Relaxed surfaces of Li2ReBr6 (R-3)

Miller indices refer to the conventional cell with roughly a = 6.5 Å, c = 18.2 Å. A slab's termination, or an adsorbate's site, needn't be the most stable one. Unless it was free, the lattice is the bulk crystal's, which may come from another functional.

A (0001) slab (24 Br, 8 Li and 4 Re atoms), relaxed in r2SCAN+rVV10:
36
Lattice="6.5552 0 0 0.0047 11.3482 0 0 0 23.581" pbc="T T F"
Br 2.049 -0.001 7.244
Br 5.537 1.787 7.247
Br 2.246 3.909 7.247
Br 5.329 5.673 7.244
Br 2.262 7.461 7.247
Br 5.526 9.583 7.247
Re 6.554 0.007 8.719
Li 3.277 1.896 8.692
Li 6.556 3.792 8.717
Re 3.279 5.681 8.719
Li 6.557 7.57 8.692
Li 3.281 9.466 8.717
Br 4.502 0.021 10.187
Br 1.037 1.778 10.185
Br 4.293 3.897 10.185
Br 1.227 5.695 10.187
Br 4.317 7.452 10.185
Br 1.018 9.571 10.185
Br 5.521 2.018 13.396
Br 2.056 3.776 13.394
Br 5.545 5.574 13.396
Br 2.246 7.693 13.396
Br 5.336 9.45 13.394
Br 2.27 11.248 13.396
Li 0.003 0.004 14.864
Li 3.281 1.901 14.889
Re 0.004 3.789 14.862
Li 3.283 5.679 14.864
Li 0.006 7.575 14.889
Re 3.284 9.464 14.862
Br 1.022 2.009 16.334
Br 4.51 3.797 16.337
Br 1.037 5.561 16.334
Br 4.302 7.683 16.334
Br 1.235 9.471 16.337
Br 4.317 11.235 16.334

A (10-17) slab (60 Br, 20 Li and 10 Re atoms), relaxed in r2SCAN+rVV10:
90
Lattice="13.1078 0 0 -3.2836 14.5898 0 0 0 28.1936" pbc="T T F"
Br 2.082 6.632 7.345
Br 8.636 6.632 7.345
Br -1.334 8.355 7.916
Br 5.22 8.355 7.916
Li -0.065 6.315 8.733
Li 6.489 6.315 8.733
Br 2.184 9.924 8.738
Br 8.738 9.924 8.738
Re 3.224 7.678 9.315
Re 9.778 7.678 9.315
Br -1.068 11.91 9.609
Br 5.486 11.91 9.609
Br 4.322 5.488 9.846
Br 10.876 5.488 9.846
Li -0.044 9.487 10.098
Li 6.51 9.487 10.098
Br 2.021 13.501 10.352
Br 8.575 13.501 10.352
Br 1.223 7.13 10.76
Br 7.777 7.13 10.76
Li 3.239 11.146 10.89
Li 9.793 11.146 10.89
Br 2.238 0.547 11.101
Br 8.792 0.547 11.101
Br 4.303 8.726 11.363
Br 10.857 8.726 11.363
Re -0.033 12.897 11.69
Re 6.521 12.897 11.69
Br 5.507 2.482 12.007
Br 12.061 2.482 12.007
Br 0.98 10.666 12.285
Br 7.534 10.666 12.285
Li 6.537 0.032 12.468
Li 13.091 0.032 12.468
Br 2.042 4.061 12.771
Br 8.596 4.061 12.771
Br -2.085 12.292 13.024
Br 4.469 12.292 13.024
Li 3.253 1.731 13.301
Li 9.806 1.731 13.301
Br -1.025 5.699 13.527
Br 5.529 5.699 13.527
Br 1.006 13.888 13.763
Br 7.56 13.888 13.763
Re -0.017 3.456 14.097
Re 6.537 3.456 14.097
Br 2.231 7.614 14.431
Br 8.784 7.614 14.431
Br 0.991 1.214 14.666
Br 7.545 1.214 14.666
Li 3.267 5.181 14.893
Li 9.821 5.181 14.893
Br -1.233 9.21 15.169
Br 5.321 9.21 15.169
Br 4.478 2.851 15.423
Br 11.032 2.851 15.423
Li -0.017 6.881 15.725
Li 6.537 6.881 15.725
Br 2.257 10.836 15.908
Br 8.811 10.836 15.908
Br 1.013 4.431 16.186
Br 7.567 4.431 16.186
Re 3.269 8.605 16.504
Re 9.823 8.605 16.504
Br -1.066 12.777 16.831
Br 5.488 12.777 16.831
Br 4.282 6.366 17.093
Br 10.836 6.366 17.093
Li -0.003 10.356 17.303
Li 6.551 10.356 17.303
Br 2.014 14.372 17.434
Br 8.567 14.372 17.434
Br 1.215 8.001 17.841
Br 7.769 8.001 17.841
Li 3.28 12.015 18.096
Li 9.834 12.015 18.096
Br 2.198 1.425 18.348
Br 8.752 1.425 18.348
Br 4.304 9.593 18.585
Br 10.858 9.593 18.585
Re 0.013 13.824 18.878
Re 6.567 13.824 18.878
Li 0.031 0.598 19.461
Li 6.585 0.598 19.461
Br 1.053 11.578 19.455
Br 7.606 11.578 19.455
Br -1.984 13.148 20.277
Br 4.57 13.148 20.277
Br 4.438 0.28 20.849
Br 10.992 0.28 20.849

A (01-15) slab (48 Br, 16 Li and 8 Re atoms), relaxed in r2SCAN+rVV10:
72
Lattice="11.7347 0 0 3.6536 12.5834 0 0 0 28.1807" pbc="T T F"
Br 12.511 4.36 7.317
Br 14.338 10.652 7.317
Br 10.054 1.833 8.153
Br 11.881 8.125 8.153
Li 0.015 0.008 8.624
Li 1.842 6.3 8.624
Br 9.554 5.161 9.172
Br 11.381 11.453 9.172
Re 11.466 3.502 9.429
Re 13.293 9.793 9.429
Br 1.555 1.798 9.656
Br 3.382 8.09 9.656
Br 6.845 2.486 10.314
Br 8.672 8.778 10.314
Li 8.947 0.821 10.486
Li 10.774 7.112 10.486
Br 12.771 5.208 10.759
Br 14.598 11.5 10.759
Br 6.388 6.241 11.299
Br 8.215 12.533 11.299
Li 8.367 4.4 11.454
Li 10.193 10.692 11.454
Br 10.441 2.707 11.613
Br 12.268 8.998 11.613
Br 3.999 3.327 12.271
Br 5.826 9.619 12.271
Re 5.908 1.699 12.526
Re 7.735 7.99 12.526
Br 7.814 0.065 12.796
Br 9.641 6.357 12.796
Br 1.377 0.649 13.452
Br 3.204 6.941 13.452
Li 5.311 5.274 13.579
Li 7.137 11.566 13.579
Br 7.271 3.442 13.733
Br 9.098 9.734 13.733
Br 12.633 4.413 14.447
Br 14.459 10.705 14.447
Li 2.859 2.581 14.601
Li 4.685 8.873 14.601
Br 4.965 0.915 14.729
Br 6.792 7.206 14.729
Br 10.263 1.499 15.385
Br 12.09 7.791 15.385
Re 2.261 6.157 15.655
Re 4.087 12.449 15.655
Br 4.17 4.528 15.91
Br 5.997 10.82 15.91
Br 9.462 5.149 16.568
Br 11.289 11.441 16.568
Li 11.537 3.456 16.726
Li 13.364 9.747 16.726
Br 1.781 1.614 16.882
Br 3.608 7.906 16.882
Br 7.133 2.647 17.421
Br 8.96 8.939 17.421
Li 9.13 0.743 17.695
Li 10.957 7.035 17.695
Br 13.058 5.37 17.867
Br 14.885 11.661 17.867
Br 6.614 6.057 18.525
Br 8.441 12.349 18.525
Re 8.438 4.354 18.752
Re 10.265 10.645 18.752
Br 10.35 2.695 19.009
Br 12.177 8.986 19.009
Li 6.327 1.556 19.557
Li 8.154 7.847 19.557
Br 9.85 6.023 20.028
Br 11.677 12.314 20.028
Br 7.393 3.495 20.864
Br 9.219 9.787 20.864

A (10-14) slab (24 Br, 8 Li and 4 Re atoms), relaxed in r2SCAN+rVV10:
36
Lattice="6.5552 0 0 0.0029 9.7311 0 0 0 29.7351" pbc="T T F"
Br 2.111 2.029 7.301
Br 5.251 3.556 8.288
Li 6.52 1.377 8.566
Br 4.351 0.296 9.435
Re 3.253 2.549 9.472
Br 2.216 4.87 9.478
Br 1.252 1.654 10.733
Li 6.544 4.099 10.686
Br 5.524 6.57 10.809
Br 4.332 3.048 11.717
Li 3.274 5.505 11.873
Br 2.063 7.906 11.922
Br 1.009 4.69 13.093
Re 0.006 7.005 13.074
Br 5.555 9.318 13.066
Br 4.506 6.089 14.216
Li 3.288 8.48 14.247
Br 2.249 1.229 14.408
Br 1.045 7.448 15.327
Li 0.006 0.197 15.489
Br 5.343 2.588 15.52
Br 2.285 3.987 16.643
Re 3.288 1.672 16.661
Br 4.297 9.09 16.669
Br 1.231 0.772 17.813
Li 0.02 3.172 17.863
Br 5.517 5.629 18.019
Br 4.325 2.108 18.926
Li 3.305 4.578 19.049
Br 2.042 7.023 19.002
Br 1.077 3.808 20.258
Re 0.041 6.129 20.263
Br 5.498 8.382 20.299
Li 3.328 7.301 21.169
Br 4.598 5.122 21.448
Br 1.182 6.649 22.434
